Relaxed structures from a DFT study of the C54 TiSi2(001) / 6.8 N atoms per nm² / C54 TiSi2(001) junction

They can include metastable forms and reference structures, such as a clean host or a free molecule. Learned potentials proposed many of the starting structures, and made any amorphous part.

One of the parted halves (N2Si30Ti15), relaxed in r2SCAN with the first 18 atoms held:
47
Lattice="8.2279 0 0 -4.1139 7.1682 0 0 0 35" pbc="T T F"
Si 1.358 0.053 24.275
Ti 4.135 0.053 24.275
Si 6.912 0.053 24.275
Ti 0.021 2.442 24.275
Si 2.798 2.442 24.275
Si 5.472 2.442 24.275
Si -1.316 4.832 24.275
Si 1.358 4.832 24.275
Ti 4.135 4.832 24.275
Si 0.741 1.248 26.406
Si 3.415 1.248 26.406
Ti 6.192 1.248 26.406
Si -0.699 3.637 26.406
Ti 2.078 3.637 26.406
Si 4.855 3.637 26.406
Ti -2.036 6.026 26.406
Si 0.741 6.026 26.406
Si 3.415 6.026 26.406
N 4.395 0.236 16.989
N -0.231 2.265 16.99
Si 0.819 1.161 17.845
Ti 6.194 1.246 17.831
Si 3.337 1.333 17.843
Si 4.801 3.76 17.849
Si -0.929 3.595 17.875
Ti 2.058 3.622 17.87
Si 3.465 5.904 17.851
Ti -2.021 6.039 17.871
Si 0.969 6.069 17.875
Ti 0.02 4.832 19.932
Ti 0.03 0.039 20.026
Si 2.827 0.078 19.966
Si 5.482 0.064 20.029
Si -1.326 2.432 20.028
Si 1.328 2.417 19.966
Ti 4.125 2.455 20.025
Si -2.762 4.834 20.002
Si 2.802 4.827 20.002
Ti 2.078 1.247 22.123
Si 4.855 1.245 22.143
Si -0.699 1.251 22.143
Ti -2.042 3.635 22.14
Si 0.749 3.641 22.105
Si 3.398 3.639 22.143
Si -3.354 6.023 22.143
Si -0.707 6.022 22.105
Ti 2.086 6.028 22.139

One of the parted halves (NSi30Ti15), relaxed in r2SCAN with the first 18 atoms held:
46
Lattice="8.2279 0 0 -4.1139 7.1682 0 0 0 35" pbc="T T F"
Ti 2.057 1.195 6.5
Si 4.834 1.195 6.5
Si 7.508 1.195 6.5
Ti -2.057 3.584 6.5
Si 0.72 3.584 6.5
Si 3.394 3.584 6.5
Si -3.394 5.973 6.5
Si -0.72 5.973 6.5
Ti 2.057 5.973 6.5
Ti 0 0 8.63
Si 2.777 0 8.63
Si 5.451 0 8.63
Si -1.337 2.389 8.63
Si 1.337 2.389 8.63
Ti 4.114 2.389 8.63
Ti 0 4.779 8.63
Si 2.777 4.779 8.63
Si 5.451 4.779 8.63
Si 0.722 1.199 10.775
Si 3.386 1.193 10.767
Ti 6.171 1.195 10.767
Si -0.736 3.577 10.777
Ti 2.057 3.584 10.771
Si 4.85 3.591 10.779
Ti -2.056 5.973 10.766
Si 0.73 5.975 10.767
Si 3.393 5.969 10.777
Si 6.887 0.01 12.885
Ti 0.007 2.403 12.935
Si 2.769 2.366 12.898
Si 5.432 2.374 12.911
Si -1.317 4.792 12.91
Si 1.344 4.8 12.899
Ti 4.108 4.764 12.938
Si -2.773 7.158 12.882
Ti 0.001 7.167 12.918
Ti 1.943 1.173 15.024
Si 7.355 1.217 14.997
Ti 6.17 3.583 15.029
Si -3.237 5.955 14.998
Ti 2.169 5.995 15.026
Si 4.82 1.254 15.072
Si 3.338 3.412 15.053
Si 0.775 3.749 15.055
Si -0.705 5.907 15.07
N 0.004 0.004 15.891

One of the parted halves (N3Si30Ti15), relaxed in r2SCAN with the first 18 atoms held:
48
Lattice="8.2279 0 0 -4.1139 7.1682 0 0 0 35" pbc="T T F"
Si 1.358 0.053 24.275
Ti 4.135 0.053 24.275
Si 6.912 0.053 24.275
Ti 0.021 2.442 24.275
Si 2.798 2.442 24.275
Si 5.472 2.442 24.275
Si -1.316 4.832 24.275
Si 1.358 4.832 24.275
Ti 4.135 4.832 24.275
Si 0.741 1.248 26.406
Si 3.415 1.248 26.406
Ti 6.192 1.248 26.406
Si -0.699 3.637 26.406
Ti 2.078 3.637 26.406
Si 4.855 3.637 26.406
Ti -2.036 6.026 26.406
Si 0.741 6.026 26.406
Si 3.415 6.026 26.406
N -0.121 2.283 17.014
N 3.977 4.659 17.008
N -0.132 7.055 17.012
Si 3.334 1.272 17.848
Ti 6.303 1.261 17.823
Ti 2.177 3.648 17.821
Si -0.781 3.662 17.85
Ti -1.925 6.041 17.823
Si 3.33 6.045 17.843
Si 0.902 1.171 17.866
Si 5.013 3.557 17.859
Si 0.899 5.949 17.863
Ti 0.01 0.042 20.012
Si 5.47 0.039 19.971
Si 2.799 0.06 20.01
Si -1.315 2.448 20.009
Si 1.356 2.427 19.975
Ti 4.126 2.432 20.014
Si -2.759 4.816 19.97
Ti 0.01 4.822 20.015
Si 2.798 4.836 20.008
Ti 2.078 1.249 22.133
Si 4.863 1.239 22.126
Si -0.707 1.252 22.134
Ti -2.036 3.639 22.132
Si 0.749 3.629 22.126
Si 3.407 3.642 22.134
Si -3.365 6.019 22.125
Si -0.708 6.031 22.135
Ti 2.078 6.028 22.132

One of the parted halves (N3Si30Ti15), relaxed in r2SCAN with the first 18 atoms held:
48
Lattice="8.2279 0 0 -4.1139 7.1682 0 0 0 35" pbc="T T F"
Ti 2.057 1.195 6.5
Si 4.834 1.195 6.5
Si 7.508 1.195 6.5
Ti -2.057 3.584 6.5
Si 0.72 3.584 6.5
Si 3.394 3.584 6.5
Si -3.394 5.973 6.5
Si -0.72 5.973 6.5
Ti 2.057 5.973 6.5
Ti 0 0 8.63
Si 2.777 0 8.63
Si 5.451 0 8.63
Si -1.337 2.389 8.63
Si 1.337 2.389 8.63
Ti 4.114 2.389 8.63
Ti 0 4.779 8.63
Si 2.777 4.779 8.63
Si 5.451 4.779 8.63
Si 0.725 1.209 10.784
Si 3.382 1.198 10.774
Ti 6.17 1.192 10.765
Si -0.743 3.594 10.781
Ti 2.057 3.582 10.779
Si 4.848 3.578 10.789
Ti -2.063 5.983 10.758
Si 0.719 5.97 10.772
Si 3.389 5.971 10.77
Ti 4.131 0.003 12.929
Ti -0.046 2.379 12.934
Si 2.754 2.366 12.925
Si 5.407 2.377 12.901
Ti 4.076 4.746 12.911
Si -1.311 4.818 12.875
Si 1.331 4.777 12.916
Si -2.791 7.152 12.896
Si 2.75 7.167 12.903
Si 7.415 1.156 15.026
Si 0.876 3.566 15.012
Si -3.174 5.893 14.98
Ti 2.253 5.902 15.044
Ti 1.969 1.14 15.077
Si 4.581 1.243 15.15
Si 3.307 3.459 15.092
Ti -1.871 3.61 15.106
Si -0.687 6.159 15.187
N 6.05 1.778 15.93
N -0.188 4.631 15.9
N 4.009 6.979 15.859

One of the parted halves (NSi30Ti15), relaxed in r2SCAN with the first 18 atoms held:
46
Lattice="8.2279 0 0 -4.1139 7.1682 0 0 0 35" pbc="T T F"
Si 1.358 0.053 24.275
Ti 4.135 0.053 24.275
Si 6.912 0.053 24.275
Ti 0.021 2.442 24.275
Si 2.798 2.442 24.275
Si 5.472 2.442 24.275
Si -1.316 4.832 24.275
Si 1.358 4.832 24.275
Ti 4.135 4.832 24.275
Si 0.741 1.248 26.406
Si 3.415 1.248 26.406
Ti 6.192 1.248 26.406
Si -0.699 3.637 26.406
Ti 2.078 3.637 26.406
Si 4.855 3.637 26.406
Ti -2.036 6.026 26.406
Si 0.741 6.026 26.406
Si 3.415 6.026 26.406
N 4.144 0.062 17.016
Si 0.728 1.319 17.836
Si -0.758 3.472 17.847
Si 4.91 3.803 17.85
Si 3.425 5.956 17.839
Ti 6.073 1.225 17.882
Si 3.26 1.271 17.91
Ti 2.076 3.639 17.875
Ti -1.925 6.049 17.882
Si 0.891 6.007 17.911
Si 5.477 0.042 20.024
Ti 0.022 0.053 19.984
Si 2.794 0.064 20.022
Si -1.322 2.42 20.006
Si 1.34 2.43 19.995
Ti 4.144 2.456 19.971
Ti 0.014 4.818 19.969
Si 2.817 4.844 19.997
Si -2.749 4.853 20.007
Si -0.708 1.245 22.138
Ti 2.078 1.248 22.139
Si 4.857 1.251 22.131
Ti -2.035 3.637 22.135
Si 0.757 3.644 22.128
Si 3.399 3.629 22.129
Si -3.364 6.029 22.138
Si -0.701 6.022 22.13
Ti 2.079 6.025 22.14
